Relaxed structures from a DFT study of the ligand transfer F* + HCl → Cl* + HF, which hands Cl to a top Al atom (originally bonded to 2 O and 2 F) on fluorinated α-Al2O3(0001), with 10.2 F per nm²

They can include metastable forms and reference structures, such as a clean host or a free molecule. Learned potentials proposed many of the starting structures, and made any amorphous part.

A slab (Al56ClF28HO70), relaxed in r2SCAN+rVV10 with the first 42 atoms held:
156
Lattice="12.5758 0 0 -6.2879 10.891 0 0 0 27.5" pbc="T T F"
F 8.126 1.446 6.001
F 3.639 3.002 6.001
F -0.848 4.56 6
F 7.23 6.113 6.001
F 2.74 7.672 6
F -1.755 9.225 6
F 6.331 10.783 6
Al 0.031 0.167 7.603
Al 8.114 1.724 7.604
Al 3.624 3.28 7.603
Al -0.867 4.836 7.604
Al 7.217 6.391 7.604
Al 2.726 7.947 7.604
Al -1.766 9.503 7.603
F 8.436 0.029 8.319
F 3.944 1.584 8.319
F -0.547 3.14 8.318
F 7.538 4.697 8.318
F 3.046 6.253 8.318
F -1.445 7.808 8.318
F 6.639 9.364 8.318
O 11.106 0.622 8.385
O 1.325 1.072 8.357
O 6.614 2.178 8.385
O 9.409 2.628 8.357
O 2.123 3.734 8.385
O 4.918 4.184 8.357
O -2.368 5.29 8.385
O 0.427 5.74 8.357
O 5.716 6.846 8.385
O -4.065 7.295 8.357
O 1.225 8.402 8.385
O 4.02 8.852 8.357
O -3.267 9.957 8.384
O -0.472 10.407 8.357
Al 5.508 1.033 9.221
Al 1.017 2.589 9.221
Al 9.102 4.145 9.221
Al 4.61 5.701 9.221
Al 0.118 7.257 9.221
Al -4.372 8.813 9.221
Al 3.712 10.369 9.221
Al 2.663 0.471 9.542
Al 10.744 2.025 9.545
Al 6.256 3.581 9.543
Al 1.764 5.137 9.541
Al -2.728 6.693 9.543
Al 5.359 8.249 9.542
Al 0.866 9.806 9.542
O 4.29 0.107 10.468
O 6.814 0.523 10.49
O 9.607 0.899 10.472
O -0.204 1.665 10.468
O 2.32 2.083 10.484
O 5.121 2.455 10.463
O 7.882 3.222 10.47
O 10.405 3.636 10.488
O 0.626 4.012 10.465
O 3.389 4.781 10.461
O 5.917 5.197 10.486
O 8.712 5.568 10.469
O -1.101 6.334 10.467
O 1.423 6.75 10.487
O 4.223 7.125 10.467
O 6.985 7.89 10.47
O -3.068 8.306 10.49
O -0.269 8.679 10.466
O 2.493 9.446 10.469
O 5.018 9.861 10.488
O -4.762 10.235 10.469
Al 0.014 0.01 11.293
Al 8.095 1.566 11.307
Al 3.609 3.125 11.289
Al -0.886 4.677 11.293
Al 7.202 6.232 11.299
Al 2.711 7.789 11.292
Al -1.779 9.343 11.294
Al 5.376 1.031 11.823
Al 0.884 2.587 11.819
Al 8.962 4.138 11.826
Al 4.482 5.7 11.817
Al -0.01 7.253 11.819
Al -4.504 8.811 11.82
Al 3.574 10.366 11.823
O 11.15 0.513 12.631
O 1.1 0.929 12.649
O 3.854 1.697 12.625
O 6.668 2.06 12.628
O 2.169 3.628 12.625
O 4.692 4.051 12.631
O -2.322 5.181 12.626
O 0.204 5.595 12.646
O 2.97 6.364 12.642
O 5.767 6.743 12.635
O -1.521 7.922 12.645
O 1.274 8.294 12.627
O -3.219 9.854 12.636
O 8.353 0.135 12.668
O 9.186 2.481 12.654
O -0.627 3.25 12.652
O 7.452 4.803 12.658
O 8.289 7.156 12.655
O 3.799 8.711 12.65
O 6.562 9.472 12.659
O -0.693 10.265 12.657
Al 2.737 0.584 13.568
Al 10.806 2.126 13.578
Al 6.302 3.666 13.6
Al 1.837 5.235 13.567
Al -2.653 6.795 13.568
Al 5.42 8.347 13.583
Al 0.93 9.899 13.594
Al 12.454 0.009 13.885
Al 7.949 1.552 13.912
Al 3.488 3.119 13.882
Al -1.016 4.67 13.887
Al 7.07 6.223 13.894
Al 2.583 7.781 13.882
Al -1.901 9.358 13.89
O 2.368 1.981 14.724
F 5.057 2.584 14.688
O 10.451 3.532 14.734
O 5.96 5.094 14.741
O 1.48 6.636 14.718
O -3.004 8.204 14.725
O 5.066 9.755 14.74
O 6.847 0.402 14.772
F 9.527 1.003 14.824
O -0.427 1.522 14.76
O 7.666 3.078 14.764
F 0.546 4.124 14.812
O 3.17 4.632 14.757
F 8.637 5.686 14.805
O -1.322 6.187 14.755
F 4.152 7.236 14.793
O 6.771 7.744 14.784
F -0.336 8.764 14.799
O 2.272 9.289 14.767
F -4.848 10.35 14.816
O -2.218 10.88 14.767
Al 0.869 2.431 15.506
Al 8.951 3.989 15.515
Al 4.458 5.533 15.522
Al -0.015 7.069 15.51
Al -4.504 8.667 15.477
Al 3.561 10.198 15.519
Al 5.363 0.828 15.635
F 5.481 1.766 16.98
F 0.865 2.649 17.12
F 8.956 4.282 17.117
F 4.434 5.855 17.118
F 0.036 7.192 17.132
F -4.297 9.01 17.08
F 3.54 10.417 17.133
H -2.589 9.582 17.431
Cl -1.331 9.894 17.582

A slab (Al56ClF28HO70), relaxed in r2SCAN+rVV10 with the first 42 atoms held:
156
Lattice="12.5758 0 0 -6.2879 10.891 0 0 0 27.5" pbc="T T F"
F 8.126 1.446 6.001
F 3.639 3.002 6.001
F -0.848 4.56 6
F 7.23 6.113 6.001
F 2.74 7.672 6
F -1.755 9.225 6
F 6.331 10.783 6
Al 0.031 0.167 7.603
Al 8.114 1.724 7.604
Al 3.624 3.28 7.603
Al -0.867 4.836 7.604
Al 7.217 6.391 7.604
Al 2.726 7.947 7.604
Al -1.766 9.503 7.603
F 8.436 0.029 8.319
F 3.944 1.584 8.319
F -0.547 3.14 8.318
F 7.538 4.697 8.318
F 3.046 6.253 8.318
F -1.445 7.808 8.318
F 6.639 9.364 8.318
O 11.106 0.622 8.385
O 1.325 1.072 8.357
O 6.614 2.178 8.385
O 9.409 2.628 8.357
O 2.123 3.734 8.385
O 4.918 4.184 8.357
O -2.368 5.29 8.385
O 0.427 5.74 8.357
O 5.716 6.846 8.385
O -4.065 7.295 8.357
O 1.225 8.402 8.385
O 4.02 8.852 8.357
O -3.267 9.957 8.384
O -0.472 10.407 8.357
Al 5.508 1.033 9.221
Al 1.017 2.589 9.221
Al 9.102 4.145 9.221
Al 4.61 5.701 9.221
Al 0.118 7.257 9.221
Al -4.372 8.813 9.221
Al 3.712 10.369 9.221
Al 2.663 0.471 9.544
Al 10.745 2.025 9.545
Al 6.256 3.581 9.543
Al 1.765 5.137 9.541
Al -2.728 6.692 9.544
Al 5.359 8.25 9.542
Al 0.866 9.806 9.543
O 4.29 0.106 10.467
O 6.815 0.522 10.488
O 9.608 0.899 10.471
O -0.203 1.665 10.469
O 2.32 2.083 10.484
O 5.12 2.454 10.463
O 7.883 3.222 10.467
O 10.406 3.636 10.487
O 0.627 4.012 10.466
O 3.388 4.782 10.459
O 5.917 5.197 10.482
O 8.712 5.567 10.469
O -1.101 6.333 10.468
O 1.422 6.751 10.489
O 4.221 7.126 10.466
O 6.985 7.89 10.468
O -3.066 8.306 10.49
O -0.27 8.679 10.469
O 2.492 9.445 10.47
O 5.017 9.861 10.488
O -4.761 10.235 10.469
Al 0.015 0.01 11.297
Al 8.094 1.568 11.305
Al 3.61 3.125 11.292
Al -0.885 4.675 11.291
Al 7.2 6.231 11.296
Al 2.71 7.789 11.292
Al -1.779 9.346 11.296
Al 5.376 1.032 11.826
Al 0.889 2.583 11.82
Al 8.961 4.138 11.826
Al 4.48 5.7 11.814
Al -0.012 7.254 11.818
Al -4.505 8.811 11.821
Al 3.577 10.367 11.822
O 11.153 0.512 12.631
O 3.854 1.69 12.629
O 6.676 2.062 12.619
O -0.625 3.248 12.65
O 2.171 3.624 12.626
O 4.69 4.055 12.621
O -2.321 5.18 12.628
O 2.966 6.366 12.644
O 5.765 6.742 12.626
O 8.29 7.154 12.648
O 1.27 8.293 12.635
O -3.218 9.852 12.638
O 8.357 0.136 12.667
O 1.104 0.927 12.652
O 9.189 2.483 12.653
O 7.45 4.802 12.657
O 0.205 5.598 12.653
O -1.522 7.917 12.655
O 3.797 8.711 12.651
O 6.561 9.474 12.654
O -0.694 10.265 12.659
Al 2.741 0.579 13.586
Al 10.81 2.122 13.579
Al 6.296 3.665 13.602
Al 1.842 5.227 13.567
Al -2.667 6.792 13.572
Al 5.426 8.347 13.582
Al 0.932 9.91 13.588
Al 12.464 0.006 13.891
Al 7.953 1.562 13.906
Al 3.499 3.114 13.886
Al -1.015 4.662 13.881
Al 7.065 6.223 13.888
Al 2.589 7.785 13.882
Al -1.916 9.352 13.891
F 5.081 2.606 14.648
O 2.375 1.981 14.731
O 10.457 3.529 14.735
O 5.961 5.097 14.741
O 1.486 6.635 14.734
O -3.01 8.197 14.738
O 5.065 9.756 14.737
O 6.854 0.418 14.771
F 9.533 1.008 14.815
O -0.42 1.521 14.762
O 7.672 3.082 14.767
F 0.551 4.126 14.805
O 3.172 4.632 14.754
F 8.641 5.686 14.796
O -1.327 6.174 14.765
F 4.148 7.236 14.795
O 6.769 7.745 14.761
F -0.342 8.772 14.801
O 2.268 9.29 14.771
F -4.838 10.345 14.815
O -2.207 10.861 14.787
Al 0.875 2.43 15.51
Al 8.958 3.992 15.512
Al 4.46 5.53 15.522
Al -0.024 7.081 15.453
Al -4.515 8.65 15.513
Al 3.562 10.206 15.513
Al 5.377 0.778 15.679
F 5.18 1.831 16.937
F 0.845 2.695 17.117
F 8.97 4.3 17.112
F 4.406 5.852 17.118
F -0.048 7.402 17.081
F -4.499 8.902 17.124
F 3.52 10.447 17.125
H -0.382 8.915 17.438
Cl -0.681 10.183 17.664
